Relaxed structures from a DFT study of CH3CCH adsorbed on Al/Sc-terminated Al3Sc(111)

They can include metastable forms and reference structures, such as a clean host or a free molecule. Learned potentials proposed many of the starting structures, and made any amorphous part.

A slab (Al48C3H4Sc16), relaxed in rev-vdW-DF2 with the first 32 atoms held:
71
Lattice="11.5808 0 0 -5.7904 10.0292 0 0 0 25" pbc="T T F"
Sc 0 0 6
Al 2.895 0 6
Sc 5.79 0 6
Al 8.686 0 6
Al -1.448 2.507 6
Al 1.448 2.507 6
Al 4.343 2.507 6
Al 7.238 2.507 6
Sc -2.895 5.015 6
Al 0 5.015 6
Sc 2.895 5.015 6
Al 5.79 5.015 6
Al -4.343 7.522 6
Al -1.448 7.522 6
Al 1.448 7.522 6
Al 4.343 7.522 6
Al 1.448 0.836 8.364
Al 4.343 0.836 8.364
Al 7.238 0.836 8.364
Al 10.133 0.836 8.364
Sc 0 3.343 8.364
Al 2.895 3.343 8.364
Sc 5.79 3.343 8.364
Al 8.686 3.343 8.364
Al -1.448 5.85 8.364
Al 1.448 5.85 8.364
Al 4.343 5.85 8.364
Al 7.238 5.85 8.364
Sc -2.895 8.358 8.364
Al 0 8.358 8.364
Sc 2.895 8.358 8.364
Al 5.79 8.358 8.364
Sc 2.896 1.677 10.716
Sc 8.684 1.671 10.746
Al -1.43 4.178 10.746
Al -2.89 6.709 10.748
Sc -0.005 6.691 10.714
Al 2.873 6.693 10.741
Sc 5.786 6.693 10.748
Al 1.436 9.18 10.738
Al 0.001 1.677 10.756
Al 5.787 1.705 10.765
Al 1.4 4.148 10.771
Al 4.363 4.169 10.761
Al 7.203 4.162 10.778
Al -4.345 9.2 10.751
Al -1.507 9.174 10.774
Al 4.272 9.16 10.835
Sc 5.766 0 13.045
Sc 2.883 4.996 13.045
Al -1.368 2.608 13.124
Sc -2.882 5.025 13.058
Al -4.216 7.552 13.109
Sc 5.748 10.007 13.118
Al 8.58 0.081 13.248
Al 7.198 2.524 13.243
Al 0.005 5.019 13.246
Al 5.775 4.958 13.236
Al 1.48 7.548 13.178
Al -2.9 10.011 13.249
Al 1.435 2.515 13.253
Al 4.345 2.517 13.262
Al 4.38 7.388 13.276
Al -1.439 7.526 13.257
C 4.049 9.815 14.805
C 4.718 8.62 14.875
H 9.731 0.422 15.702
H 6.135 7.38 15.99
C 5.295 8.072 16.159
H 4.518 7.511 16.706
H 5.641 8.886 16.819

A slab (Al48C3H4Sc16), relaxed in rev-vdW-DF2 with the first 32 atoms held:
71
Lattice="11.5808 0 0 -5.7904 10.0292 0 0 0 25" pbc="T T F"
Sc 0 0 6
Al 2.895 0 6
Sc 5.79 0 6
Al 8.686 0 6
Al -1.448 2.507 6
Al 1.448 2.507 6
Al 4.343 2.507 6
Al 7.238 2.507 6
Sc -2.895 5.015 6
Al 0 5.015 6
Sc 2.895 5.015 6
Al 5.79 5.015 6
Al -4.343 7.522 6
Al -1.448 7.522 6
Al 1.448 7.522 6
Al 4.343 7.522 6
Al 1.448 0.836 8.364
Al 4.343 0.836 8.364
Al 7.238 0.836 8.364
Al 10.133 0.836 8.364
Sc 0 3.343 8.364
Al 2.895 3.343 8.364
Sc 5.79 3.343 8.364
Al 8.686 3.343 8.364
Al -1.448 5.85 8.364
Al 1.448 5.85 8.364
Al 4.343 5.85 8.364
Al 7.238 5.85 8.364
Sc -2.895 8.358 8.364
Al 0 8.358 8.364
Sc 2.895 8.358 8.364
Al 5.79 8.358 8.364
Sc 2.891 1.695 10.736
Sc 8.675 1.669 10.7
Al 4.334 4.173 10.722
Al -2.881 6.662 10.708
Sc 0.013 6.683 10.729
Al 2.882 6.697 10.728
Sc 5.783 6.685 10.694
Al -4.358 9.221 10.712
Al -0.02 1.68 10.831
Al 5.791 1.721 10.764
Al 1.374 4.144 10.774
Al -1.459 4.168 10.827
Al 7.201 4.175 10.816
Al -1.479 9.182 10.797
Al 1.481 9.179 10.754
Al 4.315 9.166 10.825
Sc 5.855 0.035 13.039
Sc 2.857 4.997 13.01
Al -3.946 7.76 12.966
Al 8.705 0.012 13.233
Al 7.26 2.518 13.242
Al 5.696 5.004 13.237
Sc 8.544 5.159 13.211
Sc 5.843 9.855 13.195
Al 3.012 0.112 13.29
Al -1.448 2.524 13.309
Al 1.398 2.499 13.291
Al 4.395 2.554 13.282
Al -0.042 4.983 13.286
Al 1.505 7.547 13.268
Al 4.276 7.454 13.273
Al -1.29 7.569 13.273
C 6.101 7.72 14.338
C 6.868 6.432 14.355
H 6.084 8.231 15.325
H 8.286 5.215 15.561
C 7.512 6.02 15.667
H -3.572 6.866 16.17
H 6.768 5.585 16.358

A slab (Al48C3H4Sc16), relaxed in rev-vdW-DF2 with the first 32 atoms held:
71
Lattice="11.5808 0 0 -5.7904 10.0292 0 0 0 25" pbc="T T F"
Sc 0 0 6
Al 2.895 0 6
Sc 5.79 0 6
Al 8.686 0 6
Al -1.448 2.507 6
Al 1.448 2.507 6
Al 4.343 2.507 6
Al 7.238 2.507 6
Sc -2.895 5.015 6
Al 0 5.015 6
Sc 2.895 5.015 6
Al 5.79 5.015 6
Al -4.343 7.522 6
Al -1.448 7.522 6
Al 1.448 7.522 6
Al 4.343 7.522 6
Al 1.448 0.836 8.364
Al 4.343 0.836 8.364
Al 7.238 0.836 8.364
Al 10.133 0.836 8.364
Sc 0 3.343 8.364
Al 2.895 3.343 8.364
Sc 5.79 3.343 8.364
Al 8.686 3.343 8.364
Al -1.448 5.85 8.364
Al 1.448 5.85 8.364
Al 4.343 5.85 8.364
Al 7.238 5.85 8.364
Sc -2.895 8.358 8.364
Al 0 8.358 8.364
Sc 2.895 8.358 8.364
Al 5.79 8.358 8.364
Sc 2.909 1.671 10.697
Al -1.437 4.189 10.73
Sc -0.005 6.686 10.743
Sc 5.797 6.675 10.696
Al 1.443 9.176 10.733
Al 0.004 1.717 10.803
Al 5.794 1.7 10.762
Sc 8.696 1.662 10.787
Al 1.43 4.167 10.755
Al 4.38 4.158 10.751
Al 7.214 4.161 10.76
Al -2.906 6.735 10.761
Al 2.895 6.707 10.753
Al -4.345 9.196 10.783
Al -1.495 9.178 10.761
Al 4.306 9.167 10.803
Sc -2.905 5.043 13.04
Sc 2.909 5.007 13.039
Sc -0.03 10.023 13.041
Sc 11.522 0.036 13.15
Al 1.533 2.526 13.181
Al 4.375 2.527 13.234
Al 7.206 2.528 13.199
Al -1.405 2.636 13.228
Al 0.004 4.996 13.226
Al 5.789 4.983 13.234
Al 4.365 7.446 13.164
Al 1.459 7.525 13.225
Al -4.333 7.55 13.24
Al -2.917 10.008 13.241
Al -1.478 7.54 13.259
Al 2.808 9.914 13.251
C 10.464 1.426 14.822
C 9.749 0.264 14.897
H -0.627 1.856 15.713
H 3.488 8.476 16.017
C 3.734 9.536 16.184
H 2.888 9.986 16.733
H 4.62 9.591 16.839

A slab (Al48C3H4Sc16), relaxed in rev-vdW-DF2 with the first 32 atoms held:
71
Lattice="11.5808 0 0 -5.7904 10.0292 0 0 0 25" pbc="T T F"
Sc 0 0 6
Al 2.895 0 6
Sc 5.79 0 6
Al 8.686 0 6
Al -1.448 2.507 6
Al 1.448 2.507 6
Al 4.343 2.507 6
Al 7.238 2.507 6
Sc -2.895 5.015 6
Al 0 5.015 6
Sc 2.895 5.015 6
Al 5.79 5.015 6
Al -4.343 7.522 6
Al -1.448 7.522 6
Al 1.448 7.522 6
Al 4.343 7.522 6
Al 1.448 0.836 8.364
Al 4.343 0.836 8.364
Al 7.238 0.836 8.364
Al 10.133 0.836 8.364
Sc 0 3.343 8.364
Al 2.895 3.343 8.364
Sc 5.79 3.343 8.364
Al 8.686 3.343 8.364
Al -1.448 5.85 8.364
Al 1.448 5.85 8.364
Al 4.343 5.85 8.364
Al 7.238 5.85 8.364
Sc -2.895 8.358 8.364
Al 0 8.358 8.364
Sc 2.895 8.358 8.364
Al 5.79 8.358 8.364
Sc 2.898 1.668 10.734
Sc 8.69 1.671 10.745
Al 2.884 6.719 10.715
Sc 5.807 6.674 10.669
Al 4.309 9.187 10.718
Al 0.009 1.694 10.8
Al 5.783 1.723 10.772
Al -1.414 4.161 10.767
Al 1.43 4.156 10.799
Al 4.332 4.179 10.776
Al 7.218 4.157 10.76
Al -2.886 6.715 10.762
Sc 0.008 6.684 10.757
Al -4.351 9.2 10.781
Al -1.496 9.172 10.774
Al 1.462 9.184 10.78
Sc 5.688 0.059 13.043
Sc -2.882 5.008 13.045
Al 4.629 7.353 12.98
Al 8.503 0.067 13.247
Al -1.434 2.549 13.213
Al 5.841 4.916 13.174
Al -0.024 4.981 13.219
Sc 2.875 5.21 13.156
Al -4.233 7.527 13.177
Sc 5.598 9.944 13.178
Al 2.798 0.013 13.312
Al 1.403 2.53 13.324
Al 7.19 2.518 13.303
Al 4.284 2.582 13.307
Al -1.486 7.563 13.308
Al 1.294 7.647 13.29
C 3.111 7.381 14.317
C 3.886 8.691 14.322
H 3.092 6.892 15.312
H 5.3 9.91 15.532
C 4.521 9.109 15.638
H 5.011 8.263 16.148
H 3.775 9.55 16.322

A slab (Al48C3H4Sc16), relaxed in rev-vdW-DF2 with the first 32 atoms held:
71
Lattice="11.5808 0 0 -5.7904 10.0292 0 0 0 25" pbc="T T F"
Sc 0 0 6
Al 2.895 0 6
Sc 5.79 0 6
Al 8.686 0 6
Al -1.448 2.507 6
Al 1.448 2.507 6
Al 4.343 2.507 6
Al 7.238 2.507 6
Sc -2.895 5.015 6
Al 0 5.015 6
Sc 2.895 5.015 6
Al 5.79 5.015 6
Al -4.343 7.522 6
Al -1.448 7.522 6
Al 1.448 7.522 6
Al 4.343 7.522 6
Al 1.448 0.836 8.364
Al 4.343 0.836 8.364
Al 7.238 0.836 8.364
Al 10.133 0.836 8.364
Sc 0 3.343 8.364
Al 2.895 3.343 8.364
Sc 5.79 3.343 8.364
Al 8.686 3.343 8.364
Al -1.448 5.85 8.364
Al 1.448 5.85 8.364
Al 4.343 5.85 8.364
Al 7.238 5.85 8.364
Sc -2.895 8.358 8.364
Al 0 8.358 8.364
Sc 2.895 8.358 8.364
Al 5.79 8.358 8.364
Sc 2.905 1.663 10.73
Sc 8.664 1.662 10.734
Al -1.48 4.178 10.71
Al 1.474 4.177 10.711
Sc -0.002 6.693 10.695
Sc 5.788 6.696 10.699
Al -1.463 9.199 10.727
Al 1.449 9.203 10.723
Al -0.005 1.705 10.797
Al 5.786 1.752 10.774
Al 4.35 4.194 10.824
Al 7.224 4.192 10.833
Al -2.886 6.722 10.818
Al 2.879 6.721 10.822
Al -4.312 9.171 10.754
Al 4.302 9.168 10.764
Sc 5.789 0.042 13.011
Al 0.001 4.554 12.968
Sc 5.794 9.957 13.039
Sc -2.704 5.064 13.211
Sc 2.715 5.058 13.195
Al 4.349 7.496 13.242
Al 7.241 7.502 13.232
Al -1.418 7.609 13.232
Al 1.489 2.348 13.28
Al 10.097 2.353 13.279
Al 4.358 2.559 13.282
Al 7.229 2.555 13.293
Al 5.784 5.007 13.308
Al 1.412 7.613 13.277
Al -2.887 9.966 13.268
Al 2.882 9.963 13.281
C 0.736 5.897 14.343
C -0.762 5.883 14.359
H 1.185 5.645 15.328
H -2.535 5.282 15.557
C -1.451 5.547 15.669
H -0.973 4.7 16.188
H -1.46 6.417 16.349
